Relaxed point defects in Si3W5 (P4/nmm)

Each is one defect in a periodic cell, named by the atoms that it adds and removes. Nearby atoms may have rearranged, and its site needn't be the most stable one. Unless it was free, the lattice is the bulk crystal's, which may come from another functional.

Cu in place of one W atom (CuSi48W79), relaxed in r2SCAN:
128
Lattice="6.3758 6.3758 0 -6.3758 6.3758 0 0 0 22.8144" pbc="T T T"
Si 0.797 0.797 0.665
Si -2.391 3.985 0.665
Si 0.797 3.984 0.664
Si 3.985 3.985 0.665
Si -2.392 7.173 0.664
Si 0.797 7.173 0.667
Si 3.985 7.173 0.664
Si 0.797 10.361 0.664
W -0.797 2.391 1.957
W 2.391 2.391 1.957
W -3.984 5.578 1.957
W -0.797 5.579 1.958
W 2.391 5.579 1.958
W 5.578 5.578 1.957
W -0.797 8.766 1.958
W 2.391 8.766 1.958
Si 0.797 0.797 3.256
Si -2.391 3.985 3.258
Si 0.797 3.985 3.258
Si 3.985 3.985 3.258
Si -2.391 7.173 3.258
Si 0.797 7.173 3.259
Si 3.985 7.173 3.258
Si 0.797 10.361 3.258
Si -0.796 2.39 4.617
Si 2.39 2.39 4.617
Si -3.986 5.58 4.617
Si -0.797 5.578 4.617
Si 2.391 5.578 4.617
Si 5.58 5.58 4.617
Si -0.797 8.767 4.617
Si 2.391 8.767 4.617
W 0.797 0.797 5.867
W -2.391 3.985 5.872
W 0.797 3.985 5.871
W 3.985 3.985 5.872
W -2.391 7.173 5.871
W 0.797 7.173 5.873
W 3.985 7.173 5.871
W 0.797 10.36 5.871
W -0.797 2.391 7.484
W 2.391 2.391 7.484
W -3.985 5.579 7.484
W -0.796 5.579 7.486
W 2.39 5.579 7.486
W 5.579 5.579 7.484
W -0.796 8.766 7.486
W 2.39 8.766 7.486
W 0.797 0.797 9.062
W -2.391 3.985 9.053
W 0.797 3.983 9.054
W 3.985 3.985 9.053
W -2.393 7.173 9.054
W 0.797 7.173 9.054
W 3.986 7.173 9.054
W 0.797 10.362 9.054
W -0.797 2.391 10.607
W 2.391 2.391 10.607
W -3.985 5.578 10.607
W -0.797 5.579 10.611
W 2.391 5.579 10.611
W 5.578 5.578 10.607
W -0.797 8.766 10.611
W 2.391 8.766 10.611
W 0.797 0.797 12.233
W -2.391 3.985 12.205
W 0.797 3.982 12.213
W 3.985 3.985 12.205
W -2.394 7.173 12.213
W 0.797 7.173 12.211
W 3.988 7.173 12.213
W 0.797 10.363 12.213
W -0.805 2.399 13.757
W 2.399 2.399 13.757
W -3.977 5.571 13.757
W -0.795 5.58 13.766
W 2.389 5.58 13.766
W 5.571 5.571 13.757
W -0.795 8.765 13.766
W 2.389 8.765 13.766
Cu 0.797 0.797 15.278
W 0.797 3.941 15.345
W -2.391 3.985 15.334
W 3.985 3.985 15.334
W -2.435 7.173 15.345
W 4.029 7.173 15.345
W 0.797 10.405 15.345
W 0.797 7.173 15.351
W -0.812 2.406 16.948
W 2.406 2.406 16.948
W -3.97 5.564 16.948
W -0.8 5.576 16.938
W 2.394 5.576 16.938
W 5.564 5.564 16.948
W -0.8 8.77 16.938
W 2.394 8.77 16.938
Si 0.797 0.797 18.181
Si -2.391 3.985 18.203
Si 0.797 3.987 18.194
Si 3.985 3.985 18.203
Si -2.389 7.173 18.194
Si 0.797 7.173 18.195
Si 3.983 7.173 18.194
Si 0.797 10.358 18.194
Si -0.792 2.386 19.547
Si 2.386 2.386 19.547
Si -3.989 5.583 19.547
Si 5.583 5.583 19.547
Si -0.799 5.577 19.553
Si 2.393 5.577 19.553
Si -0.799 8.768 19.553
Si 2.393 8.768 19.553
W 0.797 0.797 20.857
W -2.391 3.985 20.859
W 0.797 3.988 20.855
W 3.985 3.985 20.859
W -2.388 7.173 20.855
W 0.797 7.173 20.854
W 3.982 7.173 20.855
W 0.797 10.357 20.855
Si -0.799 2.392 22.143
Si 2.392 2.392 22.143
Si -3.983 5.577 22.143
Si -0.797 5.579 22.147
Si 2.391 5.579 22.147
Si 5.577 5.577 22.143
Si -0.797 8.766 22.147
Si 2.391 8.766 22.147

Cu in place of one Si atom (CuSi47W80), relaxed in r2SCAN:
128
Lattice="6.3758 6.3758 0 -6.3758 6.3758 0 0 0 22.8144" pbc="T T T"
Cu 0.798 0.797 0.618
Si -2.389 3.986 0.652
Si 0.799 3.953 0.667
Si 3.987 3.986 0.652
Si -2.422 7.174 0.667
Si 0.8 7.174 0.659
Si 4.021 7.174 0.667
Si 0.799 10.395 0.667
W -0.834 2.432 1.993
W -3.942 5.54 1.993
W 5.542 5.541 1.993
W -0.788 5.586 1.963
W 2.388 5.586 1.964
W -3.942 8.808 1.993
W -0.788 8.763 1.963
W 2.388 8.762 1.964
Si 0.799 0.798 3.165
Si -2.388 3.986 3.276
Si 0.8 3.983 3.268
Si 3.988 3.987 3.276
Si -2.391 7.174 3.268
Si 0.8 7.174 3.265
Si 3.99 7.174 3.268
Si 0.8 10.365 3.268
Si -0.789 2.386 4.606
Si 2.387 2.386 4.606
Si -3.988 5.586 4.606
Si -0.796 5.579 4.617
Si 2.394 5.579 4.617
Si 5.587 5.586 4.606
Si -0.796 8.769 4.617
Si 2.394 8.769 4.617
W 0.799 0.798 5.874
W -2.389 3.986 5.889
W 0.799 3.986 5.885
W 3.987 3.986 5.889
W -2.389 7.174 5.885
W 0.799 7.174 5.881
W 3.987 7.174 5.885
W 0.799 10.362 5.885
W -0.795 2.392 7.475
W 2.393 2.392 7.475
W -3.983 5.58 7.475
W -0.794 5.581 7.478
W 2.392 5.581 7.478
W 5.581 5.58 7.475
W -0.794 8.767 7.478
W 2.392 8.767 7.478
W 0.799 0.798 9.054
W -2.389 3.986 9.057
W 0.799 3.985 9.056
W 3.986 3.986 9.057
W -2.39 7.174 9.056
W 0.799 7.174 9.057
W 3.987 7.174 9.056
W 0.798 10.362 9.056
W -0.795 2.391 10.605
W 2.392 2.391 10.605
W -3.984 5.58 10.605
W -0.796 5.579 10.606
W 2.392 5.579 10.606
W 5.58 5.58 10.605
W -0.796 8.768 10.606
W 2.392 8.768 10.606
W 0.798 0.798 12.209
W -2.39 3.986 12.21
W 0.798 3.985 12.21
W 3.986 3.985 12.21
W -2.39 7.173 12.21
W 0.798 7.173 12.21
W 3.986 7.173 12.21
W 0.798 10.361 12.21
W -0.796 2.391 13.759
W 2.392 2.391 13.759
W -3.984 5.58 13.759
W -0.796 5.579 13.76
W 2.392 5.579 13.76
W 5.58 5.58 13.759
W -0.796 8.767 13.76
W 2.392 8.767 13.76
W 0.798 0.798 15.339
W -2.39 3.986 15.336
W 0.798 3.987 15.337
W 3.986 3.986 15.336
W -2.388 7.173 15.337
W 0.798 7.173 15.337
W 3.985 7.173 15.337
W 0.798 10.36 15.337
W -0.798 2.395 16.931
W 2.396 2.395 16.931
W -3.98 5.577 16.931
W -0.795 5.58 16.935
W 2.392 5.58 16.936
W 5.577 5.577 16.931
W -0.795 8.767 16.935
W 2.392 8.767 16.936
Si 0.799 0.798 18.196
Si -2.389 3.986 18.201
Si 0.799 3.983 18.202
Si 3.987 3.986 18.201
Si -2.391 7.174 18.202
Si 0.799 7.174 18.201
Si 3.989 7.174 18.202
Si 0.799 10.364 18.202
Si -0.803 2.4 19.555
Si 2.401 2.4 19.555
Si -3.975 5.572 19.555
Si -0.796 5.579 19.554
Si 2.394 5.579 19.555
Si 5.573 5.572 19.555
Si -0.796 8.769 19.555
Si 2.394 8.769 19.555
W 0.799 0.798 20.767
W 0.8 3.994 20.849
W -2.381 7.174 20.849
W 3.98 7.174 20.849
W 0.799 10.355 20.849
W -2.388 3.986 20.85
W 3.988 3.986 20.85
W 0.799 7.174 20.852
Si -0.732 2.331 22.179
Si 2.331 2.33 22.179
Si -4.044 5.643 22.179
Si -0.799 5.575 22.155
Si 2.399 5.575 22.155
Si -0.799 8.773 22.155
Si 2.398 8.773 22.155
Si -0.732 12.018 22.179
